Relaxed crystal structures

Bi3ScSi6O18 (P3), relaxed in r2SCANh:
{"group": "P3", "cell": {"a": 6.706, "c": 9.6}, "sites": [["Bi", "1a", 0, 0, 0], ["Bi", "1a", 0, 0, 0.4556], ["Bi", "1b", "1/3", "2/3", 0.505], ["Sc", "1b", "1/3", "2/3", 0.976], ["Si", "3d", 0.3872, 0.1071, 0.7329], ["Si", "3d", 0.4487, 0.3983, 0.2282], ["O", "3d", 0.0083, 0.2617, 0.5902], ["O", "3d", 0.0344, 0.2816, 0.8696], ["O", "3d", 0.0851, 0.6759, 0.3688], ["O", "3d", 0.0867, 0.6694, 0.0873], ["O", "3d", 0.4163, 0.1394, 0.2287], ["O", "3d", 0.4668, 0.3795, 0.7356]]}

TlBi3Si6O18 (P3), relaxed in r2SCANh:
{"group": "P3", "cell": {"a": 6.723, "c": 9.678}, "sites": [["Tl", "1a", 0, 0, 0], ["Bi", "1a", 0, 0, 0.465], ["Bi", "1b", "1/3", "2/3", 0.5071], ["Bi", "1b", "1/3", "2/3", 0.9639], ["Si", "3d", 0.3882, 0.2781, 0.7361], ["Si", "3d", 0.4379, 0.0565, 0.2343], ["O", "3d", 0.0139, 0.7356, 0.8784], ["O", "3d", 0.0161, 0.7534, 0.5986], ["O", "3d", 0.0794, 0.4014, 0.3751], ["O", "3d", 0.0833, 0.3798, 0.0979], ["O", "3d", 0.4231, 0.2916, 0.2321], ["O", "3d", 0.4675, 0.0862, 0.7321]]}

TlBi3Si6O18 (P3), no spin, relaxed in r2SCANh:
{"group": "P3", "cell": {"a": 6.724, "c": 9.676}, "sites": [["Tl", "1a", 0, 0, 0], ["Bi", "1a", 0, 0, 0.4648], ["Bi", "1b", "1/3", "2/3", 0.5074], ["Bi", "1b", "1/3", "2/3", 0.9639], ["Si", "3d", 0.3881, 0.278, 0.736], ["Si", "3d", 0.438, 0.0564, 0.2344], ["O", "3d", 0.014, 0.7357, 0.8783], ["O", "3d", 0.0161, 0.7535, 0.5984], ["O", "3d", 0.0796, 0.4015, 0.3752], ["O", "3d", 0.0834, 0.3799, 0.098], ["O", "3d", 0.4232, 0.2915, 0.2322], ["O", "3d", 0.4676, 0.0863, 0.732]]}

PbBi4Si5O18 (Pm), relaxed in r2SCANh:
{"group": "Pm", "cell": {"a": 6.827, "b": 9.754, "c": 6.834, "beta": 117.27}, "sites": [["Pb", "1a", 0, 0, 0], ["Bi", "2c", 0.1357, 0.2832, 0.3748], ["Bi", "2c", 0.4735, 0.2351, 0.0373], ["Si", "1a", 0.4971, 0, 0.6126], ["Si", "1a", 0.8718, 0, 0.4703], ["Si", "1b", 0.0955, 0.5, 0.7698], ["Si", "1b", 0.6126, 0.5, 0.4334], ["Si", "1b", 0.7495, 0.5, 0.9191], ["O", "1a", 0.0546, 0, 0.7245], ["O", "1a", 0.6257, 0, 0.4601], ["O", "1a", 0.6684, 0, 0.8774], ["O", "1b", 0.0024, 0.5, 0.9496], ["O", "1b", 0.5799, 0.5, 0.6564], ["O", "1b", 0.8813, 0.5, 0.5218], ["O", "2c", 0.1601, 0.1787, 0.1132], ["O", "2c", 0.2327, 0.3628, 0.7846], ["O", "2c", 0.3639, 0.1401, 0.5839], ["O", "2c", 0.4931, 0.3633, 0.2994], ["O", "2c", 0.7311, 0.3622, 0.0383], ["O", "2c", 0.8857, 0.1344, 0.3349]]}

HoBi3Si6O18 (P3), no spin, relaxed in r2SCANh:
{"group": "P3", "cell": {"a": 6.723, "c": 9.618}, "sites": [["Bi", "1a", 0, 0, 0], ["Bi", "1a", 0, 0, 0.4488], ["Bi", "1b", "1/3", "2/3", 0.4955], ["Ho", "1b", "1/3", "2/3", 0.949], ["Si", "3d", 0.3854, 0.1109, 0.727], ["Si", "3d", 0.4461, 0.3939, 0.2227], ["O", "3d", 0.0028, 0.258, 0.584], ["O", "3d", 0.0315, 0.2756, 0.8625], ["O", "3d", 0.0857, 0.679, 0.363], ["O", "3d", 0.0799, 0.6737, 0.082], ["O", "3d", 0.4181, 0.1373, 0.2264], ["O", "3d", 0.4696, 0.3841, 0.7323]]}

Bi4HfSi5O18 (Pm), no spin, relaxed in r2SCANh:
{"group": "Pm", "cell": {"a": 6.775, "b": 9.803, "c": 6.561, "beta": 115.32}, "sites": [["Hf", "1a", -0.0108, 0, 0.0398], ["Bi", "2c", 0.1491, 0.287, 0.3704], ["Bi", "2c", 0.467, 0.2309, 0.0301], ["Si", "1a", 0.4952, 0, 0.6105], ["Si", "1a", 0.8688, 0, 0.471], ["Si", "1b", 0.0954, 0.5, 0.7699], ["Si", "1b", 0.6129, 0.5, 0.4368], ["Si", "1b", 0.7535, 0.5, 0.9353], ["O", "1a", 0.0104, 0, 0.7388], ["O", "1a", 0.611, 0, 0.434], ["O", "1a", 0.6709, 0, 0.8723], ["O", "1b", 0.0068, 0.5, 0.9631], ["O", "1b", 0.5834, 0.5, 0.6704], ["O", "1b", 0.8803, 0.5, 0.5212], ["O", "2c", 0.1676, 0.1672, 0.1123], ["O", "2c", 0.2321, 0.3634, 0.7828], ["O", "2c", 0.3628, 0.1399, 0.5907], ["O", "2c", 0.488, 0.3637, 0.3052], ["O", "2c", 0.7347, 0.3614, 0.0539], ["O", "2c", 0.9033, 0.1253, 0.3232]]}

Bi4SnSi5O18 (Pm), relaxed in r2SCANh:
{"group": "Pm", "cell": {"a": 6.825, "b": 9.698, "c": 6.846, "beta": 117.75}, "sites": [["Bi", "2c", 0, 0.2336, 0], ["Bi", "2c", 0.3359, 0.2807, 0.6635], ["Sn", "1a", 0.4693, 0, 0.0489], ["Si", "1a", 0.6055, 0, 0.5672], ["Si", "1a", 0.9714, 0, 0.4196], ["Si", "1b", 0.3806, 0.5, 0.268], ["Si", "1b", 0.7267, 0.5, 0.1197], ["Si", "1b", 0.8647, 0.5, 0.6056], ["O", "1a", 0.4232, 0, 0.3102], ["O", "1a", 0.7851, 0, 0.1584], ["O", "1a", 0.8529, 0, 0.5802], ["O", "1b", 0.4734, 0.5, 0.0886], ["O", "1b", 0.5958, 0.5, 0.517], ["O", "1b", 0.898, 0.5, 0.3834], ["O", "2c", 0.1048, 0.1404, 0.4422], ["O", "2c", 0.2436, 0.3618, 0.2524], ["O", "2c", 0.314, 0.1677, 0.9186], ["O", "2c", 0.5904, 0.1363, 0.6972], ["O", "2c", 0.7444, 0.3615, 0.0002], ["O", "2c", 0.9848, 0.3625, 0.74]]}

Bi3GaSi6O18 (P3), relaxed in r2SCANh:
{"group": "P3", "cell": {"a": 6.843, "c": 9.466}, "sites": [["Bi", "1a", 0, 0, 0], ["Bi", "1a", 0, 0, 0.466], ["Bi", "1b", "1/3", "2/3", 0.5186], ["Ga", "1b", "1/3", "2/3", 0.043], ["Si", "3d", 0.3906, 0.1153, 0.7374], ["Si", "3d", 0.4555, 0.3994, 0.2408], ["O", "3d", 0.0072, 0.2589, 0.5954], ["O", "3d", 0.0099, 0.2626, 0.8777], ["O", "3d", 0.0777, 0.657, 0.0949], ["O", "3d", 0.0873, 0.6702, 0.3782], ["O", "3d", 0.4204, 0.1454, 0.2401], ["O", "3d", 0.4742, 0.3838, 0.7342]]}

YBi3Si6O18 (P3), relaxed in r2SCANh:
{"group": "P3", "cell": {"a": 6.731, "c": 9.625}, "sites": [["Y", "1a", 0, 0, 0], ["Bi", "1a", 0, 0, 0.4535], ["Bi", "1b", "1/3", "2/3", 0.4995], ["Bi", "1b", "1/3", "2/3", 0.9483], ["Si", "3d", 0.3862, 0.2736, 0.7252], ["Si", "3d", 0.445, 0.052, 0.2217], ["O", "3d", 0.0072, 0.745, 0.8661], ["O", "3d", 0.0129, 0.7526, 0.5854], ["O", "3d", 0.078, 0.4092, 0.3645], ["O", "3d", 0.0893, 0.3926, 0.0863], ["O", "3d", 0.4189, 0.282, 0.2164], ["O", "3d", 0.4705, 0.0854, 0.7211]]}

Bi3InSi6O18 (P3), relaxed in r2SCANh:
{"group": "P3", "cell": {"a": 6.676, "c": 9.693}, "sites": [["Bi", "1a", 0, 0, 0], ["Bi", "1a", 0, 0, 0.4575], ["Bi", "1b", "1/3", "2/3", 0.5005], ["In", "1b", "1/3", "2/3", 0.9693], ["Si", "3d", 0.3898, 0.1003, 0.7319], ["Si", "3d", 0.4435, 0.3914, 0.2268], ["O", "3d", 0.0145, 0.2678, 0.591], ["O", "3d", 0.0455, 0.2975, 0.8681], ["O", "3d", 0.0765, 0.6788, 0.0856], ["O", "3d", 0.0862, 0.6823, 0.3656], ["O", "3d", 0.417, 0.1342, 0.2297], ["O", "3d", 0.4613, 0.3713, 0.7343]]}

Bi3AlSi6O18 (P3), relaxed in r2SCANh:
{"group": "P3", "cell": {"a": 6.814, "c": 9.474}, "sites": [["Bi", "1a", 0, 0, 0], ["Bi", "1a", 0, 0, 0.4641], ["Bi", "1b", "1/3", "2/3", 0.5175], ["Al", "1b", "1/3", "2/3", 0.0412], ["Si", "3d", 0.3898, 0.1139, 0.7371], ["Si", "3d", 0.4562, 0.4024, 0.2381], ["O", "3d", 0.0078, 0.2591, 0.5949], ["O", "3d", 0.0135, 0.2651, 0.8773], ["O", "3d", 0.0845, 0.6675, 0.3779], ["O", "3d", 0.0884, 0.6564, 0.0954], ["O", "3d", 0.4188, 0.1463, 0.2355], ["O", "3d", 0.4729, 0.3833, 0.7349]]}
